Relaxed structures from a DFT study of an O vacancy near the interface of amorphous Al2O3 on amorphous InGaZnO4

They can include metastable forms and reference structures, such as a clean host or a free molecule. Learned potentials proposed many of the starting structures, and made any amorphous part.

A reaction's end (Al52Ga20H2In20O157Zn20), relaxed in r2SCAN:
271
Lattice="11 0 0 0 11 0 0 0 25.6374" pbc="T T T"
O 7.524 9.413 0.194
O 0.253 9.875 0.242
Ga 8.332 3.689 0.349
In 2.599 3.982 0.518
Zn 6.883 0.176 0.665
Zn 3.535 0.536 0.692
O 5.814 7.21 0.66
In 9.354 9.047 1.04
Ga 5.739 5.346 1.108
O 8.966 5.287 1.11
In 3.627 7.538 1.08
O 5.889 3.261 1.215
In 10.957 6.117 1.187
O 1.402 7.701 1.151
O 3.88 5.415 1.316
O 3.08 2.215 1.642
O 9.144 2.621 1.639
O 3.332 9.797 1.592
O 0.432 0.917 1.748
Zn 0.049 2.849 1.654
Zn 1.449 9.621 1.848
O 0.958 4.456 2.185
O 5.808 0.276 2.351
O 9.646 7.513 2.534
O 8.789 10.559 2.466
Ga 5.822 2.107 2.581
O 6.41 5.566 2.902
Zn 8.457 5.796 2.971
Ga 10.362 0.271 3.086
O 4.316 7.696 3.093
Ga 2.855 2.018 3.442
Zn 8.88 2.855 3.532
O 0.396 9.704 3.51
In 4.279 9.873 3.487
O 1.052 6.698 3.713
O 7.184 2.061 3.824
O 4.608 2.668 3.895
Zn 5.002 4.684 3.994
Ga 1.345 4.859 3.985
Ga 10.73 7.961 3.979
O 2.907 0.347 4.146
In 7.39 10.904 4.144
O 9.362 4.539 4.273
Zn 2.88 7.11 4.26
In 6.05 7.323 4.311
O 1.633 2.991 4.367
O 10.116 1.436 4.492
O 6.027 9.386 4.475
O 3.212 5.176 4.567
O 7.94 6.888 5.031
Zn 1.605 10.177 5.034
O 2.962 8.82 5.127
Ga 5.711 2.405 5.519
O 6.181 4.208 5.542
O 8.77 10.048 5.501
Zn 0.125 2.936 5.669
O 10.658 8.104 5.78
O 0.854 4.894 5.905
O 6.588 0.879 5.95
In 8.285 4.976 5.981
O 5.058 6.81 6.129
In 2.792 4.037 6.391
In 9.772 0.533 6.505
O 4.133 2.315 6.591
In 8.68 8.227 6.625
Zn 0.291 6.518 6.748
O 0.833 10.736 6.729
In 3.874 8.279 6.939
O 9.71 2.622 7.024
Zn 2.728 0.915 7.107
O 1.488 2.514 7.182
O 4.136 10.383 7.313
Zn 5.648 5.382 7.381
O 9.413 6.279 7.407
O 1.745 7.666 7.611
In 6.347 10.807 7.676
O 7.423 4.425 7.809
O 7.03 8.796 7.806
Ga 0.808 9.277 7.891
O 3.994 4.498 8.036
O 8.427 0.402 8.16
In 8.075 2.544 8.518
O 6.063 1.869 8.644
Ga 4.397 2.701 8.56
O 10.106 9.022 8.601
In 0.24 3.037 8.804
Zn 8.535 5.502 9.043
O 3.316 1.155 9.118
O 4.185 8.31 9.052
Ga 3.862 10.204 9.223
O 5.92 6.099 9.271
O 1.94 9.748 9.345
O 10.939 1.094 9.514
Zn 2.245 7.585 9.58
O 9.435 3.795 9.65
In 6.297 8.133 9.662
O 5.684 10.379 9.814
O 1.689 3.884 10.01
In 9.343 10.933 10.019
Zn 1.634 0.504 10.112
Ga 9.981 7.888 10.121
O 8.31 7.059 10.228
Ga 4.685 5.271 10.336
O 4.531 3.405 10.385
O 0.479 6.907 10.37
Zn 6.094 1.26 10.552
O 8.046 1.513 10.589
O 3.194 6.393 10.763
Ga 2.875 2.992 11.197
O 9.756 9.355 11.289
In 1.2 5.313 11.598
O 2.173 1.383 11.695
In 9.184 2.845 11.728
O 3.387 9.353 11.809
O 5.432 5.916 12.013
Zn 7.523 6.275 11.969
Ga 4.222 7.497 11.965
O 5.897 8.472 11.956
O 5.206 1.211 12.231
O 10.954 3.667 12.261
O 8.117 4.533 12.393
Zn 5.006 10.315 12.376
O 2.835 4.221 12.538
O 10.111 1.044 12.732
Ga 0.931 1.249 13.032
Ga 9.799 8.933 13.091
O 8.306 7.742 13.211
Ga 2.293 9.118 13.309
Zn 4.353 4.886 13.428
O 0.548 8.274 13.404
O 3.259 7.351 13.499
O 0.59 5.609 13.637
Ga 5.93 2.027 13.671
O 7.785 2.174 13.745
Ga 6.696 8.434 13.763
O 1.532 10.742 13.906
O 5.873 3.83 14.013
Al 0.064 3.989 14.054
Al 7.748 4.055 14.051
O 6.26 10.19 14.053
O 0.975 2.494 14.334
Al 0.656 6.984 14.638
O 9.484 9.933 14.58
In 9.314 1.067 14.769
O 9.435 3.79 14.837
O 7.473 5.578 15.034
O 3.132 9.237 15.089
O 5.746 7.611 15.219
O 4.135 5.702 15.336
Al 3.656 7.513 15.314
O 5.327 1.448 15.363
O 10.213 7.239 15.603
O 1.983 6.784 15.739
Al 1.964 10.438 15.65
Al 6.196 10.931 15.657
O 3.082 3.407 15.817
Al 5.835 5.702 15.825
Al 8.651 6.492 16.043
Al 9.833 8.98 16.047
Al 1.418 2.523 16.072
O 0.67 4.266 16.063
Al 2.458 5.053 16.071
O 7.837 0.311 16.217
O 2.263 1.006 16.294
Al 4.608 2.764 16.394
O 8.195 8.248 16.357
O 0.467 9.672 16.363
O 10.536 1.863 16.478
Al 9.828 3.569 16.658
O 5.754 4.107 16.769
O 5.542 9.76 16.79
Al 6.524 8.231 16.938
O 8.082 2.802 17.247
O 8.936 5.144 17.191
O 3.97 7.67 17.285
O 6.656 6.401 17.367
Al 7.287 4.317 17.62
O 2.727 10.164 17.666
Al 7.913 1.14 17.779
O 2.524 5.212 17.844
Al 4.194 9.323 17.834
O 4.316 1.935 17.912
O 1.55 2.588 18.047
Al 2.641 1.062 18.129
Al 0.976 9.592 18.075
Al 2.733 6.88 18.314
O 10.33 3.515 18.487
Al 10.886 1.782 18.628
Al 1.172 4.3 18.644
O 1.376 7.957 18.552
O 10.185 9.106 18.576
O 6.511 0.537 18.672
O 6.755 8.513 18.722
O 0.896 0.217 18.815
O 9.324 0.796 18.78
O 0.14 5.748 18.913
Al 7.212 6.799 19.143
Al 9.469 5.048 19.191
O 7.471 4.745 19.329
O 8.953 6.833 19.322
Al 10.702 7.45 19.27
Al 5.135 1.533 19.46
O 4.526 9.37 19.611
Al 9.445 10.283 19.703
O 3.332 0.925 19.875
O 3.462 6.727 19.926
Al 6.393 9.962 19.851
O 0.453 1.921 20.431
O 1.914 4.223 20.351
O 5.962 6.403 20.359
O 5.967 2.834 20.475
O 7.992 10.137 20.621
Al 0.994 0.205 20.7
Al 4.822 7.777 20.71
Al 6.188 4.643 20.787
O 5.558 0.388 20.878
O 9.779 4.694 20.915
O 2.102 9.767 20.871
Al 3.775 10.527 20.925
O 0.118 7.49 20.999
Al 2.959 5.479 21.064
O 10.485 10.363 21.072
O 6.109 8.84 21.41
Al 1.295 2.989 21.48
O 4.409 4.668 21.747
Al 6.597 1.649 21.83
Al 0.058 5.778 21.764
Al 1.671 8.166 21.778
O 3.594 8.14 22.023
O 1.803 6.244 22.148
O 8.271 2.323 22.256
O 7.243 4.852 22.295
Al 7.534 9.516 22.283
Al 8.935 4.141 22.38
O 0.998 0.497 22.522
O 2.689 2.485 22.53
O 0.376 3.928 22.632
O 3.855 10.975 22.735
Al 4.149 3.376 22.937
Al 10.639 10.236 22.859
O 6.955 0.111 23.047
O 9.803 5.942 23.046
O 9.183 9.055 22.966
O 5.61 2.397 23.144
Al 2.455 0.866 23.314
O 0.817 8.855 23.294
H 7.148 8.47 23.541
Al 6.71 5.699 23.736
Al 9.386 7.466 23.732
Al 4.133 8.011 23.657
O 5.439 6.838 23.752
Al 5.302 10.933 23.777
Al 8.692 1.688 23.881
O 10.002 0.513 24.187
O 9.316 3.527 24.219
Al 0.109 3.888 24.344
H 7.91 6.738 24.416
O 5.086 9.311 24.448
O 4.087 3.554 24.695
O 2.806 7.881 24.761
O 2.143 0.49 24.966
Al 6.429 8.254 24.997
Al 1.055 8.358 25.034
Al 5.736 2.702 25.056
O 6.695 4.564 25.091
O 7.516 1.949 25.209
O 0.991 5.116 25.221
O 10.279 7.617 25.241
O 5.174 0.908 25.271
O 0.59 2.533 25.35
Al 0.433 0.704 25.508
